Relaxed surfaces of Sc2SeBSi (P-6m2)

Miller indices refer to the conventional cell with roughly a = 3.5 Å, c = 7.3 Å. A slab's termination, or an adsorbate's site, needn't be the most stable one. Unless it was free, the lattice is the bulk crystal's, which may come from another functional.

A (0001) slab (4 B, 8 Sc, 4 Se and 4 Si atoms), relaxed in r2SCAN:
20
Lattice="3.5418 0 0 0 6.1346 0 0 0 29.4332" pbc="T T F"
Se 1.771 5.082 7.499
Sc 0 5.991 9.238
Sc 1.771 3.237 9.322
B 0 2.045 10.866
Si 1.771 1.028 11.077
B 1.771 5.115 11.073
Si 0 4.086 11.168
Sc 1.771 3.068 12.907
Sc 0 6.133 12.907
Se 0 2.045 14.702
Se 1.771 5.112 14.731
Sc 0 0.001 16.526
Sc 1.771 3.066 16.527
Si 1.771 1.018 18.266
B 0 2.048 18.36
Si 0 4.095 18.356
B 1.771 5.113 18.568
Sc 0 0.17 20.111
Sc 1.771 2.923 20.195
Se 0 2.015 21.934

A (0001) slab (2 B, 4 Sc, 2 Se and 2 Si atoms), relaxed in r2SCAN with the first 5 atoms held:
10
Lattice="3.5418 0 0 -1.7709 3.0673 0 0 0 27.6141" pbc="T T F"
Si 1.771 1.022 11.083
B 0 2.045 11.083
Sc 0 0 12.897
Se 0 2.045 14.717
Sc 0 0 16.536
Se 0 2.045 7.465
Sc 0 0 8.991
Si 1.771 1.022 18.304
B 0 2.045 18.448
Sc 0 0 20.087

A (10-12) slab (6 B, 12 Sc, 6 Se and 6 Si atoms), relaxed in r2SCAN with the first 10 atoms held:
30
Lattice="3.5418 0 0 0 9.5098 0 0 0 27.4002" pbc="T T F"
Se 0 2.914 12.138
B 1.771 7.669 12.138
Sc 0 0.205 12.527
Sc 1.771 4.964 12.53
Si 0 7.01 12.919
Se 1.771 0.936 14.481
B 0 5.691 14.481
Sc 0 2.985 14.874
Sc 1.771 7.736 14.87
Si 1.771 5.031 15.263
Se 0 6.895 7.321
B 1.771 2.376 7.748
Sc 0 4.14 7.861
Sc 1.771 8.81 7.901
Si 0 1.434 8.077
B 0 0.185 9.778
Se 1.771 4.895 9.793
Sc 0 6.954 10.127
Sc 1.771 2.126 10.221
Si 1.771 8.977 10.565
B 1.771 3.737 16.858
Se 0 8.432 16.867
Sc 1.771 1.004 17.192
Sc 0 5.715 17.302
Si 0 2.997 17.538
B 0 1.803 19.227
Sc 1.771 3.708 19.398
Se 1.771 6.4 19.465
Sc 0 8.53 19.49
Si 1.771 1.006 19.98

A (10-11) slab (6 B, 12 Sc, 6 Se and 6 Si atoms), relaxed in r2SCAN with the first 12 atoms held:
30
Lattice="3.5418 0 0 1.7709 7.8874 0 0 0 30.6788" pbc="T T F"
Se 3.542 5.104 11.925
Sc 3.542 2.633 13.102
B 1.771 0.564 13.338
Si 3.542 0.166 14.28
Sc 3.542 5.985 14.517
Se 1.771 3.911 14.751
Sc 1.771 1.44 15.928
B 1.771 7.259 16.164
Si 3.542 6.861 17.106
Sc 1.771 4.792 17.342
Se 3.542 2.718 17.577
Sc 3.542 0.247 18.754
Sc 3.542 4.716 7.558
B 1.771 3.084 7.89
Si 3.542 2.385 8.564
Se 1.771 6.334 8.808
Sc 1.771 0.479 8.994
Sc 1.771 3.753 10.316
B 3.542 1.764 10.541
Si 1.771 1.336 11.48
Sc 1.771 7.178 11.679
B 3.542 6.038 18.991
Si 1.771 5.712 19.971
Sc 3.542 3.617 20.119
Se 1.771 1.506 20.402
Sc 3.542 6.963 21.741
B 1.771 4.801 21.787
Si 3.542 4.388 22.793
Sc 1.771 2.318 22.914
Se 3.542 0.366 23.418

A (11-20) slab (6 B, 12 Sc, 6 Se and 6 Si atoms), relaxed in r2SCAN:
30
Lattice="6.1346 0 0 0 7.2666 0 0 0 23.7546" pbc="T T F"
Se 1.969 0 7.136
Si 4.073 3.633 7.321
Sc 0.166 1.952 7.508
Sc 0.166 5.314 7.508
B 2.04 3.633 7.672
Se 5.134 0 9.069
Sc 3.028 1.79 9.074
Sc 3.028 5.476 9.074
B 5.097 3.633 9.179
Si 1.02 3.633 9.347
Se 2.037 0 10.941
Si 4.054 3.633 10.932
Sc 6.092 1.801 11.007
Sc 6.092 5.466 11.007
B 2.019 3.633 11.091
Sc 3.025 1.801 12.748
B 5.086 3.633 12.663
Sc 3.025 5.466 12.748
Se 5.104 0 12.814
Si 0.986 3.633 12.822
Si 4.087 3.633 14.407
B 2.03 3.633 14.576
Se 2.067 0 14.685
Sc 6.095 1.79 14.68
Sc 6.095 5.476 14.68
B 5.107 3.633 16.082
Sc 3.233 1.952 16.247
Sc 3.233 5.314 16.247
Si 1.006 3.633 16.433
Se 5.036 0 16.619

A (20-23) slab (8 B, 16 Sc, 8 Se and 8 Si atoms), relaxed in r2SCAN with the first 15 atoms held:
40
Lattice="3.5418 0 0 1.7709 17.2014 0 0 0 24.8342" pbc="T T F"
Se 3.542 13.373 10.689
Sc 1.771 15.457 10.799
Si 1.771 0.335 10.905
B 1.771 8.662 11.337
Sc 3.542 10.742 11.444
Se 3.542 3.952 11.985
Sc 1.771 6.035 12.094
Si 3.542 8.115 12.201
B 3.542 16.442 12.633
Sc 3.542 1.321 12.74
Se 1.771 11.732 13.281
Sc 3.542 13.816 13.39
Si 1.771 15.895 13.497
B 3.542 7.021 13.929
Sc 1.771 9.101 14.035
Sc 3.542 4.27 7.616
B 1.771 2.632 7.676
Se 1.771 14.952 7.976
Si 3.542 1.763 8.183
Sc 3.542 16.905 8.318
Sc 1.771 12.366 8.881
B 3.542 10.559 8.971
Se 1.771 5.731 9.081
Si 1.771 9.755 9.488
Sc 3.542 7.735 9.603
B 3.542 0.875 10.048
Sc 1.771 2.874 10.164
Se 1.771 2.301 14.584
Sc 3.542 4.421 14.635
Si 1.771 6.433 14.722
B 1.771 14.755 15.197
Sc 3.542 16.877 15.458
Sc 1.771 12.151 15.879
Se 3.542 10.038 16.108
Si 3.542 14.163 16.123
B 1.771 5.451 16.518
Sc 3.542 7.376 16.452
Sc 1.771 2.686 17.187
Se 3.542 0.692 17.349
Si 3.542 4.795 17.417

A (11-22) slab (7 B, 14 Sc, 7 Se and 7 Si atoms), relaxed in r2SCAN:
35
Lattice="6.1346 0 0 0 8.0838 0 0 0 26.0411" pbc="T T F"
Sc 6.113 1.854 7.624
Se 5.23 7.515 7.978
Si 4 3.373 8.158
B 1.996 3.053 8.327
Sc 0.031 4.933 8.975
Sc 3.125 0.911 9.102
Se 2.068 6.59 9.709
B 5.082 2.523 9.822
Si 1.004 2.573 9.955
Sc 6.129 0.086 10.573
Sc 3.052 4.15 10.608
Se 5.122 5.759 11.346
B 2.051 1.694 11.451
Si 4.097 1.759 11.46
Sc 3.051 7.401 12.167
Sc 6.123 3.371 12.299
Si 1.013 0.938 13.021
B 5.11 0.938 13.021
Se 2.069 4.98 13.021
Sc 6.123 6.589 13.742
Sc 3.051 2.559 13.874
Si 4.097 0.117 14.581
B 2.051 0.182 14.59
Se 5.122 4.202 14.695
Sc 3.052 5.811 15.433
Sc 6.129 1.791 15.468
Si 1.004 7.388 16.086
B 5.082 7.438 16.22
Se 2.068 3.37 16.332
Sc 3.125 0.965 16.939
Sc 0.031 5.028 17.066
B 1.996 6.908 17.715
Si 4 6.588 17.883
Se 5.23 2.446 18.063
Sc 6.113 0.022 18.417

A (11-24) slab (9 B, 18 Sc, 9 Se and 9 Si atoms), relaxed in r2SCAN:
45
Lattice="6.1346 0 0 0 10.148 0 0 0 25.0481" pbc="T T F"
Se 5.174 6.572 7.23
Si 0.979 1.424 7.454
Sc 6.063 3.885 7.604
Sc 6.096 9.024 7.622
B 5.137 1.567 7.763
Se 2.078 5.189 8.543
Si 4.04 0.139 8.632
B 1.987 0.121 8.708
Sc 3.061 2.642 8.732
Sc 3.131 7.691 8.768
Sc 0.019 6.523 9.921
Se 5.102 3.988 10.001
Si 1.035 9.029 10.022
B 5.108 9.074 9.977
Sc 0.005 1.355 10.075
Se 2.061 2.729 11.239
Sc 3.061 5.294 11.236
B 2.068 7.773 11.245
Sc 3.062 0.165 11.265
Si 4.11 7.806 11.267
Se 5.09 1.495 12.524
Sc 0.016 4.044 12.511
Si 1.02 6.569 12.524
B 5.124 6.569 12.524
Sc 0.016 9.093 12.537
Se 2.061 0.261 13.809
Sc 3.062 2.825 13.783
Si 4.11 5.332 13.781
B 2.068 5.365 13.803
Sc 3.061 7.844 13.812
Sc 0.005 1.635 14.973
Si 1.035 4.108 15.026
Se 5.102 9.15 15.047
B 5.108 4.063 15.071
Sc 0.019 6.615 15.127
Sc 3.061 0.347 16.316
B 1.987 2.868 16.34
Sc 3.131 5.447 16.28
Si 4.04 2.851 16.416
Se 2.078 7.949 16.505
B 5.137 1.422 17.285
Sc 6.096 4.113 17.427
Sc 6.063 9.253 17.445
Si 0.979 1.566 17.594
Se 5.174 6.565 17.818

A (10-13) slab (12 B, 24 Sc, 12 Se and 12 Si atoms), relaxed in r2SCAN with the first 24 atoms held:
60
Lattice="7.0837 0 0 1.7709 11.7252 0 0 0 26.3057" pbc="T T F"
Sc 3.542 3.376 11.092
Sc 7.084 3.376 11.092
Se 3.542 6.108 11.252
Se 7.084 6.108 11.252
Sc 1.771 8.038 12.046
Sc 5.313 8.038 12.046
B 1.771 10.767 12.202
B 5.313 10.767 12.202
Si 3.542 9.965 12.836
Si 7.084 9.965 12.836
Sc 1.771 0.969 12.993
Sc 5.313 0.969 12.993
Se 1.771 3.701 13.153
Se 5.313 3.701 13.153
Sc 3.542 5.631 13.947
Sc 7.084 5.631 13.947
B 3.542 8.36 14.103
B 7.084 8.36 14.103
Si 1.771 7.558 14.737
Si 5.313 7.558 14.737
Sc 1.771 10.287 14.893
Sc 5.313 10.287 14.893
Se 3.542 1.294 15.054
Se 7.084 1.294 15.054
Se 3.543 11.295 7.24
Sc 3.417 1.222 8.325
Sc 7.21 1.223 8.325
B 3.55 4.075 8.722
B 7.077 4.072 8.722
Si 5.313 3.104 8.866
Si 1.772 3.19 8.932
Sc 1.77 5.838 9.219
Sc 5.315 5.795 9.209
Se 1.752 8.539 9.282
Se 5.332 8.528 9.291
Sc 3.542 10.404 9.969
Sc 7.084 10.349 10.165
B 5.312 1.487 10.253
B 1.772 1.562 10.324
Si 3.54 0.643 10.912
Si 7.086 0.642 10.911
Sc 1.769 3.235 15.824
Sc 5.314 3.235 15.792
B 5.313 5.939 16.021
B 1.77 6.039 16.127
Si 3.533 5.105 16.553
Si 7.093 5.104 16.552
Sc 3.648 7.838 16.846
Sc 6.979 7.839 16.838
Se 3.528 10.543 17.087
Se 7.098 10.54 17.094
Sc 3.547 0.805 17.637
Sc 7.078 0.81 17.626
B 3.524 3.577 17.942
B 7.1 3.576 17.941
Si 5.311 2.65 18.515
Sc 1.77 5.319 18.542
Sc 5.313 5.405 18.51
Si 1.772 2.637 18.552
Se 5.311 7.878 19.07

A (11-23) slab (16 B, 32 Sc, 16 Se and 16 Si atoms), relaxed in r2SCAN with the first 28 atoms held:
80
Lattice="9.5098 0 0 -3.9574 11.6136 0 0 0 26.3367" pbc="T T F"
Sc 0.205 3.31 11.38
Sc -1.774 9.117 11.38
Si 7.669 1.533 11.739
B 7.01 3.469 11.739
Si 5.691 7.34 11.739
B 5.031 9.276 11.739
Sc 4.964 1.691 12.098
Sc 2.985 7.498 12.098
Se 2.255 1.848 12.454
Se 0.276 7.655 12.454
Sc 0.205 0.07 12.809
Sc -1.774 5.877 12.809
B 7.01 0.228 13.168
Si 5.691 4.099 13.168
B 5.031 6.035 13.168
Si 3.712 9.906 13.168
Sc 2.985 4.258 13.527
Sc 1.006 10.064 13.527
Se 0.276 4.415 13.883
Se -1.703 10.222 13.883
Sc 7.736 2.636 14.239
Sc 5.758 8.443 14.239
Si 5.691 0.859 14.598
B 5.031 2.794 14.598
Si 3.712 6.666 14.598
B 3.052 8.601 14.598
Sc 2.985 1.017 14.957
Sc 1.006 6.824 14.957
Si -1.723 11.365 7.463
B 1.513 1.559 7.733
Se 4.456 5.706 7.897
Se 2.466 11.594 7.944
Sc 7.058 5.633 7.998
Sc 5.105 11.514 7.952
Sc 2.317 3.81 8.455
Sc 0.306 9.964 8.547
Si 0.099 2.314 8.823
Si -1.766 8.079 8.789
B -2.588 9.984 8.828
B -0.554 4.217 8.91
Sc 6.956 2.339 9.295
Sc 5.001 8.12 9.273
Se 2.285 8.297 9.415
Se 4.317 2.515 9.56
Sc 2.161 0.764 10.023
Sc 0.195 6.541 9.974
B 9.006 0.933 10.312
B 7.057 6.754 10.291
Si 7.709 4.783 10.369
Si 5.712 10.584 10.351
Sc 4.991 4.938 10.605
Sc 3.007 10.726 10.597
Se 2.272 5.062 10.927
Se 0.292 10.894 10.996
Se 0.26 1.164 15.338
Se -1.696 6.946 15.414
Sc 5.745 5.19 15.733
Sc 3.756 10.985 15.74
Si 3.69 3.417 15.984
B 3.031 5.38 16.032
Si 1.699 9.213 15.967
B 1 11.168 16.041
Sc 1.008 3.616 16.318
Sc -0.956 9.385 16.358
Se 7.731 3.659 16.793
Se 5.838 9.524 16.908
Sc 3.811 7.742 17.045
Sc 5.734 1.892 17.061
B 1.059 8.004 17.425
Si 3.604 0.189 17.543
B 3.097 2.201 17.508
Si 1.705 6.104 17.516
Sc 0.827 0.424 17.786
Sc -0.979 5.923 17.883
Sc 1.671 10.275 18.338
Se 7.609 0.338 18.416
Sc 3.619 4.529 18.387
Se 5.704 6.173 18.417
B 1.046 4.641 18.605
Si 1.577 2.77 18.877
